Relaxed structures: In0.3125Ga0.6875As0.875Sb0.125/In0.3125Ga0.6875As on In0.3125Ga0.6875As(001)

Each layer is strained to the substrate's lattice, and an alloy is one quasirandom cell.

Bulk In0.3125Ga0.6875As0.875Sb0.125, strained in its (001) plane (14 As, 11 Ga, 5 In and 2 Sb atoms), relaxed in r2SCAN+rVV10:
32
Lattice="8.184 0 0 0 8.184 0 0 0 11.8029" pbc="T T T"
Ga 4.114 0.037 0.65
In 8.162 0.01 0.666
Ga 4.097 4.06 0.659
Ga 8.182 4.071 0.666
As 2.045 4.062 1.984
As 2.155 0.022 2.098
As 6.144 3.988 2.078
As 6.033 0.117 2.194
In 2.126 6.083 3.575
In 6.064 6.108 3.603
In 2.039 2.097 3.674
Ga 6.137 2.092 3.686
As 8.108 2.074 5.235
As 4.173 2.172 5.16
As 4.08 6.002 5.253
Sb 0.02 6.139 5.313
In 4.015 0.017 6.621
Ga 0.07 0.122 6.728
Ga 4.104 4.062 6.717
Ga 8.171 4 6.792
As 2.074 4.057 8.147
As 6.109 4.069 8.17
As 1.981 0.028 8.252
Sb 6.195 0.01 8.267
Ga 2.062 2.079 9.614
Ga 2.048 6.098 9.594
Ga 6.118 2.16 9.686
Ga 6.133 6.011 9.666
As 4.079 2.064 11.042
As 0.011 2.156 10.983
As 0.001 6.018 11.005
As 4.095 6.122 11.068

A superlattice of the two layers (45 As, 30 Ga, 18 In and 3 Sb atoms), relaxed in r2SCAN:
96
Lattice="8.184 0 0 0 8.184 0 0 0 35.0796" pbc="T T T"
Ga 4.095 0.033 0.739
Ga 4.106 4.06 0.714
Ga 8.18 4.081 0.681
In -0.001 8.181 0.713
As 2.039 4.077 2.009
As 6.156 3.98 2.107
As 2.146 0.01 2.173
As 6.046 0.125 2.224
In 2.119 6.069 3.622
In 6.07 6.108 3.614
In 2.031 2.111 3.692
Ga 6.141 2.092 3.71
As 8.106 2.08 5.246
As 4.17 2.176 5.166
As 4.09 5.998 5.264
Sb 0.009 6.138 5.332
In 4.016 0.018 6.616
Ga 0.069 0.127 6.723
Ga 4.105 4.061 6.72
Ga 8.165 3.998 6.793
As 2.066 4.058 8.131
As 1.976 0.027 8.233
As 6.111 4.069 8.159
Sb 6.198 0.008 8.255
Ga 2.05 2.078 9.584
Ga 6.135 6.009 9.645
Ga 2.037 6.098 9.566
Ga 6.125 2.161 9.659
As 4.075 2.066 10.978
As 0.009 2.157 10.963
As 8.183 6.017 10.988
As 4.085 6.119 11.011
Ga 4.11 0.039 12.363
In 8.15 0.01 12.445
Ga 4.083 4.057 12.386
Ga 8.182 4.069 12.451
As 2.067 4.05 13.747
As 2.178 0.034 13.816
As 6.103 3.989 13.808
As 5.989 0.114 13.925
In 2.192 6.105 15.282
In 6.001 6.103 15.327
In 2.081 2.073 15.427
Ga 6.07 2.095 15.397
As 8.068 2.053 16.823
Sb 0.029 6.155 16.894
As 4.178 2.161 16.981
As 4.068 6.022 17.052
In 4.082 0.011 18.468
In 0.011 4.001 18.542
Ga 4.087 4.082 18.515
In 0.007 0.113 18.551
As 6.04 4.159 19.978
As 2.069 0.046 20.13
As 2.146 4.048 20.053
As 6.115 8.117 20.059
Ga 2.059 6.125 21.428
Ga 6.127 6.121 21.423
Ga 2.088 2.062 21.523
In 6.106 2.066 21.509
As 4.107 6.136 22.826
As 8.171 6.122 22.804
As 0.092 2.055 22.943
As 4.006 2.047 23.01
Ga 0 4.128 24.251
Ga 4.094 4.14 24.27
Ga 0 8.143 24.253
Ga 4.094 8.135 24.27
As 6.143 4.098 25.648
As 2.043 4.197 25.592
As 2.053 8.078 25.611
As 6.13 8.18 25.667
Ga 2.057 6.124 27.044
Ga 6.131 6.126 27.048
In 2.063 2.057 27.062
Ga 6.126 2.061 27.06
As 0.016 6.137 28.372
As 4.079 6.061 28.436
As 8.089 2.04 28.5
As 4.189 2.135 28.566
In 0.016 4.137 30.016
Ga 4.095 4.144 29.967
In 0.018 8.131 30.022
In 4.089 8.144 30.005
As 6.028 4.222 31.437
As 2.173 4.111 31.506
As 6.139 8.052 31.565
As 2.061 8.173 31.638
Ga 2.096 2.086 32.927
In 6.116 2.08 32.895
Ga 2.098 6.105 32.987
Ga 6.097 6.098 32.983
As 0.097 2.143 34.312
As 8.174 6.03 34.296
As 4.022 2.043 34.419
As 4.115 6.139 34.446
